Relaxed point defects in GeInSe (R-3m)

Each is one defect in a periodic cell, named by the atoms that it adds and removes. Nearby atoms may have rearranged, and its site needn't be the most stable one. Unless it was free, the lattice is the bulk crystal's, which may come from another functional.

One In vacancy (Ge16In15Se16, charge -1), loosely relaxed in r2SCAN+rVV10:
47
Lattice="2.008 -10.4337 0 -10.0398 -3.4779 0 0 -4.6372 -11.7154" pbc="T T T"
Ge 0.012 -7.176 -11.699
Ge -6.007 -10.491 -11.385
Ge -3.989 -7.017 -11.364
Ge -5.959 -17.547 -11.263
Ge -7.961 -13.994 -11.291
Ge 0.026 -14.007 -11.281
Ge -2.066 -10.552 -11.295
Ge -4.084 -14.044 -11.233
In 0.014 -7.146 -9.019
In -6.02 -10.478 -8.752
In -8.038 -13.971 -8.675
In -0.014 -14.023 -8.663
In -2.009 -10.506 -8.679
In -4.013 -7.024 -8.727
In -4.074 -14.022 -8.609
In -7.981 -7.066 -8.643
Se 0.016 -4.882 -7.59
Se -8.068 -11.614 -7.506
Se -1.936 -8.152 -7.513
Se -6.091 -15.185 -7.358
Se -4.038 -11.652 -7.433
Se 0.001 -11.677 -7.426
Se -5.963 -8.211 -7.381
Se -4.033 -4.74 -7.391
Se -3.976 -13.714 -4.351
Se -8.11 -13.607 -4.272
Se -6.099 -10.292 -4.291
Se -2.012 -10.132 -4.285
Se -3.96 -6.832 -4.296
Se -1.915 -3.352 -4.332
Se -8.144 -6.84 -4.226
In -0.034 -11.531 -3.175
In -8.025 -4.507 -3.209
In -3.896 -4.44 -3.156
In -4.023 -11.41 -3.077
In -6.105 -7.9 -3.124
Se -0.024 -6.075 -2.947
In -8.027 -11.375 -2.845
In -2.058 -7.903 -2.836
Ge -0.006 -5.023 -0.597
Ge -8.006 -4.711 -0.572
Ge -5.994 -8.172 -0.479
Ge -4.008 -4.684 -0.512
Ge -2.014 -1.207 -0.542
Ge -4.027 -11.674 -0.439
Ge -7.95 -11.695 -0.271
Ge -2.077 -8.258 -0.275

One In vacancy (Ge16In15Se16, charge -3), relaxed in r2SCAN+rVV10:
47
Lattice="2.008 -10.4337 0 -10.0398 -3.4779 0 0 -4.6372 -11.7154" pbc="T T T"
Ge -8.149 -13.847 -11.379
Ge -1.887 -10.383 -11.403
Ge 0.02 -7.074 -11.392
Ge -6.019 -17.396 -11.265
Ge -4.009 -13.91 -11.277
Ge 0.006 -13.907 -11.299
Ge -6.027 -10.445 -11.316
Ge -3.988 -6.979 -11.323
In -8.043 -13.941 -8.754
In -2.008 -10.473 -8.78
In 0 -6.98 -8.763
In -4.03 -13.968 -8.653
In 0.008 -13.948 -8.668
In -6.037 -10.479 -8.689
In -4.01 -7.007 -8.689
In -8.043 -6.989 -8.636
Se -6.047 -15.099 -7.377
Se -8.05 -11.633 -7.424
Se -4.014 -11.632 -7.422
Se -0.009 -11.614 -7.43
Se -6.016 -8.162 -7.388
Se -1.989 -8.17 -7.442
Se -4.012 -4.694 -7.39
Se -0.002 -4.687 -7.379
Se -4.02 -13.851 -4.26
Se -2.023 -10.391 -4.259
Se -8.03 -13.872 -4.244
Se -6.046 -10.379 -4.226
Se -8.14 -6.964 -4.152
Se -3.999 -6.917 -4.241
Se -1.912 -3.489 -4.211
Se -0.009 -6.765 -4.112
In 0.002 -11.658 -3.056
In -3.92 -4.543 -3.062
In -8.132 -11.525 -3.025
In -4.027 -11.543 -3.012
In -6.097 -7.996 -3.032
In -1.924 -8.044 -3.034
In -8.021 -4.679 -3.042
Ge 0.003 -4.627 -0.977
Ge -8.014 -11.567 -0.388
Ge -4.014 -11.591 -0.378
Ge -6.042 -8.144 -0.398
Ge -2.019 -8.097 -0.4
Ge -4.003 -4.675 -0.422
Ge -8.05 -4.626 -0.406
Ge -1.975 -1.15 -0.413

One In vacancy (Ge16In15Se16, charge -2, atomic moments summing to 0.6 μB), loosely relaxed in r2SCAN+rVV10:
47
Lattice="2.008 -10.4337 0 -10.0398 -3.4779 0 0 -4.6372 -11.7154" pbc="T T T"
Ge 0.003 -7.072 -11.493
Ge -8.058 -13.937 -11.366
Ge -1.988 -10.469 -11.393
Ge 0.006 -13.941 -11.286
Ge -6.034 -10.469 -11.35
Ge -3.994 -7 -11.338
Ge -5.986 -17.461 -11.241
Ge -4.047 -13.97 -11.249
In -1.993 -10.473 -8.765
In 0.008 -7.022 -8.847
In 0 -13.982 -8.662
In -8.057 -13.938 -8.736
In -6.032 -10.471 -8.719
In -4.009 -7.013 -8.703
In -4.048 -13.989 -8.636
In -8.016 -7.025 -8.618
Se -8.056 -11.623 -7.451
Se -4.009 -11.626 -7.454
Se -1.963 -8.164 -7.467
Se -6.08 -15.117 -7.383
Se -0.009 -11.631 -7.44
Se -5.985 -8.184 -7.375
Se 0.001 -4.752 -7.428
Se -4.025 -4.713 -7.39
Se -8.066 -13.78 -4.286
Se -4.001 -13.786 -4.31
Se -6.055 -10.354 -4.255
Se -2.009 -10.297 -4.303
Se -3.974 -6.892 -4.274
Se -1.915 -3.429 -4.255
Se -8.117 -6.9 -4.199
Se -0.003 -6.437 -3.488
In -0.013 -11.602 -3.102
In -6.091 -7.962 -3.078
In -8.016 -4.601 -3.116
In -3.918 -4.508 -3.118
In -8.072 -11.506 -2.961
In -4.013 -11.488 -3.041
In -1.974 -8.023 -2.973
Ge -0.004 -4.795 -0.78
Ge -4.03 -4.678 -0.476
Ge -8.04 -4.649 -0.474
Ge -2.007 -1.16 -0.461
Ge -4.02 -11.627 -0.397
Ge -6.019 -8.16 -0.44
Ge -2.062 -8.182 -0.363
Ge -7.975 -11.651 -0.347

One Ge vacancy (Ge15In16Se16, charge +2), relaxed in r2SCAN+rVV10:
47
Lattice="2.008 -10.4337 0 -10.0398 -3.4779 0 0 -4.6372 -11.7154" pbc="T T T"
Ge -0.027 -7.135 -11.69
Ge -6.001 -17.383 -11.274
Ge 0.011 -13.939 -11.269
Ge -6.08 -10.445 -11.282
Ge -4.018 -6.943 -11.331
Ge -7.599 -14.174 -11.151
Ge -4.04 -13.943 -11.22
Ge -2.346 -10.631 -11.2
In -0.011 -7.183 -8.999
In 0.002 -14.019 -8.657
In -8.015 -7.055 -8.651
In -4.034 -7.02 -8.699
In -4.026 -14.019 -8.578
In -6.047 -10.491 -8.648
In -2.045 -10.529 -8.569
In -7.991 -14.014 -8.522
Se 0.011 -4.9 -7.611
Se -8.112 -11.637 -7.474
Se -1.963 -8.156 -7.505
Se -4.069 -11.684 -7.36
Se -0.004 -11.704 -7.393
Se -6.006 -8.185 -7.387
Se -3.99 -4.731 -7.38
Se -6.006 -15.217 -7.302
Se -8.045 -13.76 -4.368
Se -3.949 -13.768 -4.411
Se -6.034 -10.336 -4.378
Se -2.013 -10.27 -4.43
Se -4.033 -6.863 -4.384
Se -8.181 -6.9 -4.072
Se -1.865 -3.431 -4.11
Se -0.022 -6.513 -3.816
In -7.971 -4.451 -3.157
In -8.019 -11.469 -3.102
In -3.993 -11.459 -3.127
In -0.045 -11.434 -3.139
In -6.024 -8.031 -3.13
In -2.049 -8.011 -3.093
In -4.013 -4.557 -3.119
In -0.022 -4.233 -2.315
Ge -8.041 -11.675 -0.494
Ge -4.009 -11.594 -0.488
Ge -1.97 -8.171 -0.481
Ge -5.952 -8.075 -0.497
Ge -8.027 -4.626 -0.534
Ge -4.076 -4.614 -0.491
Ge -2.03 -1.146 -0.523

One Ge vacancy (Ge15In16Se16, charge -2), loosely relaxed in r2SCAN+rVV10:
47
Lattice="2.008 -10.4337 0 -10.0398 -3.4779 0 0 -4.6372 -11.7154" pbc="T T T"
Ge 0.001 -7.044 -11.66
Ge -8.136 -13.844 -11.575
Ge -1.935 -10.384 -11.618
Ge -0.012 -13.863 -11.356
Ge -4.001 -6.964 -11.382
Ge -5.96 -17.386 -11.273
Ge -3.993 -13.962 -11.257
Ge -6.074 -10.451 -11.344
In -1.956 -10.443 -8.973
In 0.012 -7.043 -9.008
In -8.093 -13.902 -8.934
In -4.003 -13.983 -8.651
In -0.007 -13.95 -8.743
In -6.057 -10.453 -8.725
In -8.003 -6.983 -8.669
In -4.023 -6.988 -8.743
Se -3.947 -11.575 -7.57
Se -0.004 -11.594 -7.552
Se -1.952 -8.162 -7.592
Se 0.002 -4.772 -7.566
Se -6.124 -15.052 -7.495
Se -8.094 -11.634 -7.53
Se -6.001 -8.15 -7.388
Se -3.982 -4.7 -7.391
Se -3.996 -13.87 -4.386
Se -2.005 -10.402 -4.395
Se -8.046 -13.859 -4.345
Se -6.052 -10.386 -4.319
Se -4.02 -6.918 -4.349
Se -1.739 -3.607 -3.805
Se -8.284 -7.071 -3.737
Se -0.009 -6.629 -3.705
In -0.016 -11.562 -3.06
In -4.022 -11.548 -3.096
In -8.011 -4.569 -3.052
In -8.021 -11.594 -2.983
In -5.987 -8.067 -2.998
In -2.041 -8.128 -3.024
In -4.021 -4.599 -3.044
In -0.013 -4.628 -1.588
Ge -7.963 -11.6 -0.369
Ge -4.003 -11.59 -0.449
Ge -5.975 -8.162 -0.38
Ge -2.085 -8.13 -0.415
Ge -4.083 -4.672 -0.431
Ge -8.042 -4.566 -0.438
Ge -2.012 -1.086 -0.444

One Ge vacancy (Ge15In16Se16, charge -4), loosely relaxed in r2SCAN+rVV10:
47
Lattice="2.008 -10.4337 0 -10.0398 -3.4779 0 0 -4.6372 -11.7154" pbc="T T T"
Ge -8.555 -13.614 -11.542
Ge -1.58 -10.278 -11.507
Ge 0.073 -7.422 -11.534
Ge -6.005 -10.415 -11.369
Ge -3.966 -6.98 -11.352
Ge -6.073 -17.361 -11.323
Ge -4.076 -13.891 -11.328
Ge 0.001 -13.943 -11.346
In -8.071 -13.957 -8.884
In -1.995 -10.492 -8.867
In 0.001 -6.991 -8.878
In -4.059 -13.967 -8.698
In 0.01 -13.933 -8.707
In -6.065 -10.502 -8.738
In -8.055 -6.981 -8.688
In -3.995 -7.018 -8.719
Se -8.056 -11.646 -7.463
Se -4.018 -11.63 -7.47
Se -1.989 -8.179 -7.473
Se -6.061 -15.107 -7.412
Se -0.013 -11.637 -7.43
Se -6.025 -8.168 -7.448
Se -4.025 -4.69 -7.444
Se -0.004 -4.699 -7.43
Se -8.02 -13.865 -4.277
Se -3.983 -13.861 -4.266
Se -6.035 -10.378 -4.255
Se -2.003 -10.393 -4.275
Se -8.052 -6.904 -4.254
Se -3.994 -6.913 -4.254
Se -0.009 -6.869 -4.211
Se -1.928 -3.464 -4.212
In -8.073 -11.554 -2.973
In 0.015 -11.586 -2.989
In -4.015 -11.541 -3.008
In -1.968 -8.074 -2.968
In -6.046 -8.024 -2.981
In -8.01 -4.615 -2.992
In -3.948 -4.573 -2.974
In 0.064 -4.594 -2.426
Ge -4.014 -11.596 -0.377
Ge -8.104 -4.651 -0.357
Ge -1.876 -1.228 -0.352
Ge -8.081 -11.432 -0.335
Ge -6.19 -8.148 -0.347
Ge -2.029 -8.054 -0.334
Ge -3.885 -4.708 -0.341

One Ge vacancy (Ge15In16Se16, charge -1, atomic moments summing to 0.6 μB), loosely relaxed in r2SCAN+rVV10:
47
Lattice="2.008 -10.4337 0 -10.0398 -3.4779 0 0 -4.6372 -11.7154" pbc="T T T"
Ge -8.145 -13.843 -11.581
Ge -1.985 -10.368 -11.562
Ge -0.037 -7.017 -11.587
Ge -4.02 -6.952 -11.365
Ge -5.973 -17.4 -11.259
Ge -3.984 -13.945 -11.251
Ge 0.016 -13.869 -11.33
Ge -6.057 -10.473 -11.323
In -8.092 -13.899 -8.933
In -1.965 -10.437 -8.907
In 0.005 -7.028 -8.93
In -0.007 -13.951 -8.712
In -6.053 -10.449 -8.699
In -8.009 -6.984 -8.65
In -4.027 -6.986 -8.723
In -3.999 -13.972 -8.641
Se -1.964 -8.156 -7.553
Se -6.123 -15.046 -7.504
Se -8.087 -11.641 -7.519
Se -3.955 -11.578 -7.539
Se 0.005 -11.588 -7.542
Se 0.001 -4.754 -7.524
Se -6.006 -8.146 -7.378
Se -3.987 -4.695 -7.383
Se -8.046 -13.859 -4.363
Se -4.005 -13.874 -4.402
Se -2.004 -10.404 -4.41
Se -4.027 -6.921 -4.363
Se -6.052 -10.388 -4.34
Se -1.73 -3.613 -3.824
Se -8.291 -7.082 -3.741
Se -0.005 -6.629 -3.733
In -0.014 -11.565 -3.091
In -4.024 -11.549 -3.118
In -2.04 -8.126 -3.064
In -8.019 -4.569 -3.082
In -4.022 -4.597 -3.081
In -8.013 -11.596 -3.005
In -5.983 -8.082 -3.014
In 0.032 -4.647 -1.68
Ge -4.009 -11.589 -0.466
Ge -8.014 -4.603 -0.463
Ge -4.095 -4.641 -0.467
Ge -2.036 -1.094 -0.472
Ge -7.951 -11.612 -0.388
Ge -5.963 -8.168 -0.396
Ge -2.031 -8.138 -0.449

One Ge vacancy (Ge15In16Se16, charge -3, atomic moments summing to 0.6 μB), loosely relaxed in r2SCAN+rVV10:
47
Lattice="2.008 -10.4337 0 -10.0398 -3.4779 0 0 -4.6372 -11.7154" pbc="T T T"
Ge -8.229 -13.804 -11.55
Ge -1.83 -10.329 -11.608
Ge 0.008 -7.108 -11.622
Ge -3.992 -6.978 -11.36
Ge -5.99 -17.379 -11.282
Ge -4 -13.931 -11.29
Ge -0.012 -13.869 -11.339
Ge -6.073 -10.45 -11.343
In -1.998 -10.495 -8.964
In 0 -7.039 -8.969
In -8.049 -13.966 -8.904
In -4.022 -13.996 -8.67
In 0.004 -13.957 -8.714
In -6.063 -10.501 -8.718
In -8.025 -7.001 -8.66
In -4.02 -7.021 -8.723
Se -1.963 -8.201 -7.574
Se -8.099 -11.665 -7.524
Se -3.995 -11.629 -7.51
Se -0.014 -11.604 -7.533
Se -0.003 -4.754 -7.497
Se -6.066 -15.106 -7.426
Se -6.009 -8.185 -7.401
Se -3.993 -4.713 -7.408
Se -2.013 -10.384 -4.357
Se -8.038 -13.863 -4.308
Se -4 -13.837 -4.347
Se -6.041 -10.365 -4.272
Se -3.993 -6.89 -4.306
Se -8.194 -7 -3.961
Se -0.001 -6.715 -3.968
Se -1.819 -3.536 -3.968
In -4.011 -11.53 -3.054
In -8.055 -11.564 -2.993
In -0.02 -11.553 -3.032
In -1.989 -8.088 -3.017
In -6 -8.017 -2.994
In -8.003 -4.581 -3.036
In -4.011 -4.559 -3.015
In 0.005 -4.583 -1.839
Ge -7.987 -11.559 -0.367
Ge -4.002 -11.588 -0.414
Ge -6.037 -8.171 -0.373
Ge -2.059 -8.078 -0.393
Ge -4.038 -4.698 -0.392
Ge -8.068 -4.582 -0.409
Ge -1.983 -1.106 -0.404

One Se vacancy (Ge16In16Se15, charge +2), relaxed in r2SCAN+rVV10:
47
Lattice="2.008 -10.4337 0 -10.0398 -3.4779 0 0 -4.6372 -11.7154" pbc="T T T"
Ge -6.028 -17.408 -11.436
Ge 0.029 -13.928 -11.447
Ge 0.009 -6.895 -11.416
Ge -8.009 -13.904 -11.268
Ge -6.004 -10.445 -11.278
Ge -4.019 -6.967 -11.288
Ge -4.021 -13.916 -11.248
Ge -2.023 -10.422 -11.241
In -0.274 -13.838 -8.842
In -0.009 -7.225 -8.803
In -7.765 -6.885 -8.836
In -6.049 -10.486 -8.651
In -3.987 -7.001 -8.651
In -8.033 -14.012 -8.645
In -4.053 -13.942 -8.601
In -2.073 -10.483 -8.604
Se -0.011 -11.698 -7.384
Se -8.076 -11.648 -7.384
Se -6.043 -8.161 -7.367
Se -3.989 -4.691 -7.354
Se -6.051 -15.203 -7.342
Se -4.064 -11.644 -7.324
Se -1.977 -8.133 -7.343
Se -8.02 -13.858 -4.321
Se -3.982 -13.862 -4.305
Se -6.004 -10.373 -4.315
Se -2.004 -10.358 -4.307
Se -8.042 -6.949 -4.288
Se -4.023 -6.904 -4.283
Se -0.016 -6.886 -4.254
Se -1.976 -3.464 -4.305
In 0.007 -11.562 -3.106
In -8.01 -11.534 -3.084
In -3.999 -11.543 -3.059
In -8.009 -4.605 -3.1
In -6.016 -8.078 -3.018
In -2.023 -8.063 -3.017
In -3.994 -4.591 -3.025
In 0.006 -4.583 -2.975
Ge -7.98 -4.657 -0.466
Ge -2.045 -1.177 -0.469
Ge -3.995 -11.567 -0.413
Ge -8.022 -11.548 -0.449
Ge -6.016 -8.111 -0.387
Ge -2.042 -8.088 -0.375
Ge -4.019 -4.634 -0.395
Ge -0.004 -4.643 -0.334

One Se vacancy (Ge16In16Se15, charge -2), relaxed in r2SCAN+rVV10:
47
Lattice="2.008 -10.4337 0 -10.0398 -3.4779 0 0 -4.6372 -11.7154" pbc="T T T"
Ge -8.074 -13.925 -11.319
Ge -4.06 -13.899 -11.315
Ge -6.08 -10.412 -11.314
Ge -2.055 -10.418 -11.306
Ge -4.034 -6.928 -11.323
Ge -0.045 -6.898 -11.251
Ge -6.099 -17.397 -11.238
Ge -0.079 -13.877 -11.172
In -8.018 -14.045 -8.684
In -4.034 -14.04 -8.681
In -5.967 -10.494 -8.671
In -1.933 -10.392 -8.672
In -3.933 -6.952 -8.688
In -8.29 -7.511 -8.609
In 0.368 -6.564 -8.619
In 0.419 -14.133 -8.465
Se -6.062 -15.403 -7.545
Se -3.947 -11.663 -7.459
Se -1.768 -7.946 -7.55
Se -3.996 -4.647 -7.468
Se -7.899 -11.751 -7.417
Se -0.015 -11.614 -7.422
Se -5.881 -8.187 -7.431
Se -4.071 -6.887 -4.382
Se -8.039 -13.869 -4.338
Se -4.029 -13.849 -4.34
Se -6.044 -10.394 -4.3
Se -2.044 -10.37 -4.302
Se -8.083 -6.945 -4.347
Se -0.032 -6.9 -4.285
Se -2.012 -3.427 -4.313
In -6.046 -8.063 -3.056
In -8.035 -4.613 -3.074
In -4.036 -4.595 -3.06
In -8.056 -11.568 -3.024
In -4.036 -11.557 -3.007
In -0.008 -11.522 -3.036
In -2.087 -8.038 -3.045
In -0.023 -4.59 -2.987
Ge -8.096 -4.608 -0.456
Ge -8.116 -11.609 -0.415
Ge -4.091 -11.594 -0.374
Ge -6.075 -8.096 -0.419
Ge -2.049 -8.098 -0.422
Ge -4.064 -4.613 -0.422
Ge -0.047 -4.586 -0.36
Ge -2.045 -1.086 -0.42

One Se vacancy (Ge16In16Se15, charge -4), relaxed in r2SCAN+rVV10:
47
Lattice="2.008 -10.4337 0 -10.0398 -3.4779 0 0 -4.6372 -11.7154" pbc="T T T"
Ge -4.022 -13.891 -11.399
Ge -2.006 -10.444 -11.353
Ge -4.005 -6.893 -11.357
Ge -6.014 -17.28 -11.306
Ge -8.073 -13.922 -11.343
Ge -6.072 -10.38 -11.313
Ge -0.041 -13.863 -11.229
Ge -0.018 -6.811 -10.865
In -4.082 -14.131 -8.766
In -7.999 -14.097 -8.705
In -1.993 -10.605 -8.729
In -6.057 -10.538 -8.671
In -8.374 -7.484 -8.691
In -3.974 -7.055 -8.71
In 0.436 -14.284 -8.552
In 0.078 -6.278 -7.642
Se -6.039 -15.384 -7.526
Se -4.021 -11.79 -7.516
Se 0.002 -11.754 -7.498
Se -2.009 -8.294 -7.545
Se -5.946 -8.229 -7.463
Se -4.04 -4.707 -7.542
Se -7.936 -11.83 -7.446
Se -1.893 -10.323 -4.475
Se -4.093 -6.867 -4.41
Se -0.009 -6.77 -4.394
Se -8.012 -13.865 -4.349
Se -4.031 -13.86 -4.323
Se -6.008 -10.357 -4.342
Se -8.083 -6.883 -4.293
Se -2.01 -3.411 -4.299
In -2.027 -8.008 -3.163
In -8.053 -11.526 -3.094
In -3.899 -11.476 -3.15
In -6.045 -8.047 -3.055
In 0.009 -11.493 -3.009
In -4.027 -4.595 -3.047
In -8.047 -4.547 -2.966
In -0.019 -4.524 -2.909
Ge -8.083 -11.59 -0.49
Ge -4.012 -11.558 -0.54
Ge -1.995 -8.108 -0.522
Ge -6.068 -8.074 -0.422
Ge -4.029 -4.605 -0.41
Ge -1.949 -1.11 -0.379
Ge -8.137 -4.571 -0.345
Ge -0.026 -4.466 -0.255

One Se vacancy (Ge16In16Se15, charge -1, atomic moments summing to 0.6 μB), relaxed in r2SCAN+rVV10:
47
Lattice="2.008 -10.4337 0 -10.0398 -3.4779 0 0 -4.6372 -11.7154" pbc="T T T"
Ge -6.06 -17.416 -11.258
Ge -8.047 -13.92 -11.308
Ge -4.044 -13.915 -11.294
Ge -6.055 -10.419 -11.32
Ge -2.029 -10.419 -11.289
Ge -4.023 -6.94 -11.318
Ge -0.012 -6.906 -11.271
Ge -0.028 -13.901 -11.248
In -8.024 -13.978 -8.672
In -4.016 -14.032 -8.658
In -5.988 -10.484 -8.68
In -1.937 -10.427 -8.655
In -3.981 -6.98 -8.683
In 0.285 -14.101 -8.572
In -8.308 -7.39 -8.619
In 0.216 -6.552 -8.632
Se -6.071 -15.331 -7.505
Se -1.831 -7.988 -7.516
Se -3.974 -11.656 -7.443
Se 0.022 -11.661 -7.414
Se -7.994 -11.644 -7.433
Se -5.979 -8.172 -7.434
Se -3.972 -4.677 -7.423
Se -8.045 -13.858 -4.339
Se -4.016 -13.861 -4.343
Se -6.034 -10.397 -4.315
Se -2.038 -10.376 -4.304
Se -8.072 -6.951 -4.342
Se -4.041 -6.907 -4.335
Se -0.03 -6.903 -4.263
Se -1.998 -3.44 -4.322
In -0.008 -11.54 -3.055
In -6.041 -8.077 -3.054
In -8.037 -4.611 -3.098
In -4.021 -4.594 -3.057
In -8.038 -11.557 -3.031
In -4.036 -11.564 -3.023
In -2.055 -8.068 -3.017
In -0.015 -4.587 -2.986
Ge -8.066 -4.621 -0.475
Ge -8.062 -11.602 -0.414
Ge -4.065 -11.598 -0.383
Ge -6.05 -8.102 -0.415
Ge -2.038 -8.104 -0.386
Ge -4.039 -4.622 -0.417
Ge -0.023 -4.598 -0.356
Ge -2.025 -1.125 -0.431

One Se vacancy (Ge16In16Se15, charge -3, atomic moments summing to 0.6 μB), loosely relaxed in r2SCAN+rVV10:
47
Lattice="2.008 -10.4337 0 -10.0398 -3.4779 0 0 -4.6372 -11.7154" pbc="T T T"
Ge -4.027 -13.92 -11.353
Ge -6.074 -17.377 -11.274
Ge -8.059 -13.949 -11.33
Ge -0.051 -13.886 -11.277
Ge -2.019 -10.457 -11.335
Ge -6.064 -10.423 -11.312
Ge -4.017 -6.94 -11.329
Ge -0.026 -6.907 -10.994
In -7.967 -14.04 -8.685
In -3.974 -14.035 -8.713
In -6.027 -10.487 -8.671
In -1.967 -10.488 -8.708
In -3.992 -7.004 -8.687
In 0.508 -14.036 -8.622
In -8.518 -7.284 -8.622
In 0.158 -6.466 -8.096
Se -3.878 -4.636 -7.558
Se -5.967 -15.266 -7.483
Se -3.982 -11.689 -7.485
Se -2.015 -8.193 -7.467
Se -6.05 -8.145 -7.519
Se -7.888 -11.789 -7.401
Se 0.006 -11.619 -7.442
Se -6.004 -10.374 -4.352
Se -1.966 -10.393 -4.359
Se -4.09 -6.886 -4.418
Se -0.024 -6.838 -4.365
Se -8.032 -13.887 -4.331
Se -4.04 -13.875 -4.31
Se -8.08 -6.918 -4.309
Se -2.008 -3.438 -4.309
In -8.043 -11.538 -3.107
In -3.987 -11.535 -3.058
In -6.04 -8.068 -3.06
In -2.061 -8.039 -3.137
In -4.027 -4.614 -3.055
In 0.014 -11.546 -2.998
In -8.055 -4.595 -2.989
In -0.019 -4.576 -2.95
Ge -8.084 -11.609 -0.499
Ge -2.026 -8.12 -0.502
Ge -4.057 -11.612 -0.433
Ge -6.059 -8.111 -0.422
Ge -8.124 -4.634 -0.371
Ge -4.04 -4.635 -0.417
Ge -1.98 -1.144 -0.38
Ge -0.025 -4.55 -0.311

One interstitial In atom (Ge16In17Se16, charge +3), relaxed in r2SCAN+rVV10:
49
Lattice="2.008 -10.4337 0 -10.0398 -3.4779 0 0 -4.6372 -11.7154" pbc="T T T"
Ge -8.043 -13.932 -11.364
Ge -4.036 -13.903 -11.386
Ge 0.029 -13.9 -11.379
Ge -1.986 -10.44 -11.409
Ge -6.046 -17.383 -11.254
Ge -6.025 -10.467 -11.287
Ge 0.028 -6.958 -11.264
Ge -4.017 -6.933 -11.275
In -4.083 -13.997 -8.798
In 0.074 -13.987 -8.793
In -1.963 -10.39 -8.817
In -7.935 -13.895 -8.706
In -6.149 -10.42 -8.638
In -4.039 -7.111 -8.645
In -8.074 -6.986 -8.618
In -0.012 -7.003 -8.622
Se -3.941 -11.648 -7.554
Se -0.037 -11.659 -7.502
Se -4.014 -4.611 -7.505
Se -6.007 -15.088 -7.371
Se -2.013 -8.197 -7.368
Se -0.045 -4.679 -7.363
Se -8.05 -11.663 -7.337
Se -6.056 -8.15 -7.337
In -2.006 -12.752 -5.86
Se -5.976 -10.391 -4.358
Se -8.012 -6.884 -4.382
Se -4.01 -6.873 -4.352
Se 0.033 -6.919 -4.382
Se -8.047 -13.895 -4.35
Se -3.977 -13.844 -4.218
Se -2.009 -10.46 -4.214
Se -2.082 -3.42 -4.165
In -7.988 -11.561 -3.104
In -6.01 -8.068 -3.099
In -1.984 -7.96 -3.075
In 0.128 -4.65 -3.08
In -8.127 -4.653 -3.014
In -4.089 -11.517 -2.927
In 0.069 -11.505 -2.921
In -4.06 -4.679 -2.904
Ge -8.011 -11.597 -0.47
Ge -6.051 -8.11 -0.457
Ge -2.006 -8.136 -0.445
Ge -8.019 -4.616 -0.357
Ge 0.001 -4.603 -0.432
Ge -4.044 -11.603 -0.34
Ge -4.038 -4.63 -0.312
Ge -1.988 -1.166 -0.333

One interstitial In atom (Ge16In17Se16, charge -1), relaxed in r2SCAN+rVV10:
49
Lattice="2.008 -10.4337 0 -10.0398 -3.4779 0 0 -4.6372 -11.7154" pbc="T T T"
Ge -0.08 -13.835 -11.586
Ge -2.009 -10.404 -11.43
Ge -8.014 -13.868 -11.267
Ge -6.028 -10.41 -11.31
Ge -4.033 -6.932 -11.296
Ge 0.008 -6.901 -11.296
Ge -3.907 -13.818 -11.204
Ge -5.986 -17.304 -11.101
In -1.751 -13.611 -9.287
In 1.282 -13.561 -9.166
In -2.172 -10.515 -8.782
In -6.071 -10.595 -8.688
In -4.08 -7.033 -8.655
In -0.022 -7.047 -8.665
In -4.743 -14.228 -8.586
In -8.142 -14.116 -8.611
In -7.916 -7.074 -8.386
Se -2.043 -8.233 -7.46
Se -8.071 -11.756 -7.422
Se -4.096 -11.774 -7.442
Se -0.265 -11.786 -7.449
Se -5.936 -8.354 -7.297
Se -4.458 -4.832 -7.325
Se 0.011 -4.876 -7.238
Se -6.477 -15.372 -6.894
Se -4.034 -6.791 -4.461
Se 0.152 -6.772 -4.477
Se -1.983 -10.379 -4.395
Se -5.942 -10.316 -4.351
Se -1.99 -3.398 -4.358
Se -8.039 -13.774 -4.256
Se -4.034 -13.737 -4.259
Se -7.961 -6.796 -4.204
In -1.926 -7.949 -3.359
In 0.001 -11.522 -3.063
In -7.981 -11.411 -3.058
In -4.014 -4.532 -3.085
In 0.031 -4.53 -3.066
In -3.973 -11.416 -2.977
In -5.918 -8.023 -3.026
In -8.023 -4.456 -2.954
Ge -2.094 -7.993 -0.761
Ge -7.985 -11.528 -0.427
Ge -5.973 -8.095 -0.378
Ge -4.043 -4.59 -0.45
Ge 0.022 -4.579 -0.427
Ge -2.028 -1.155 -0.439
Ge -4.018 -11.495 -0.338
Ge -8.029 -4.527 -0.324

One interstitial In atom (Ge16In17Se16, charge -3), relaxed in r2SCAN+rVV10:
49
Lattice="2.008 -10.4337 0 -10.0398 -3.4779 0 0 -4.6372 -11.7154" pbc="T T T"
Ge -0.151 -14.014 -11.646
Ge -1.952 -10.433 -11.359
Ge -4.017 -6.992 -11.387
Ge 0.015 -6.936 -11.367
Ge -3.799 -13.875 -11.269
Ge -5.962 -10.461 -11.329
Ge -8.005 -13.872 -11.167
Ge -5.977 -17.356 -11.129
In -1.731 -13.7 -9.495
In 0.975 -13.176 -8.806
In -1.988 -10.942 -8.685
In -5.956 -10.477 -8.713
In -4.039 -7.001 -8.746
In -0.104 -6.999 -8.729
In -4.789 -14.024 -8.619
In -8.077 -13.869 -8.491
In -8.06 -7.019 -8.462
Se -2.075 -8.307 -7.617
Se -8.031 -11.479 -7.453
Se -4.458 -4.791 -7.464
Se -5.981 -8.209 -7.408
Se -4.155 -11.679 -7.275
Se -0.049 -4.824 -7.293
Se -6.431 -15.351 -6.894
Se -0.018 -11.212 -6.942
Se 0.191 -6.865 -4.477
Se -4.108 -6.829 -4.544
Se -1.976 -3.534 -4.456
Se -4.035 -13.791 -4.303
Se -6.049 -10.37 -4.276
Se -2.062 -10.389 -4.348
Se -7.995 -13.751 -4.16
Se -7.964 -6.83 -4.225
In -1.981 -7.906 -3.408
In -0.009 -11.625 -3.221
In -4.01 -4.595 -3.125
In 0.044 -4.615 -3.087
In -4.039 -11.484 -2.982
In -5.938 -8.049 -2.999
In -7.988 -4.51 -2.946
In -8.051 -11.436 -2.827
Ge -2.038 -7.967 -0.84
Ge -2.019 -1.27 -0.622
Ge -3.985 -4.66 -0.492
Ge -4.026 -11.551 -0.37
Ge 0.054 -4.62 -0.448
Ge -5.932 -8.167 -0.348
Ge -7.983 -4.585 -0.325
Ge -8.07 -11.599 -0.166
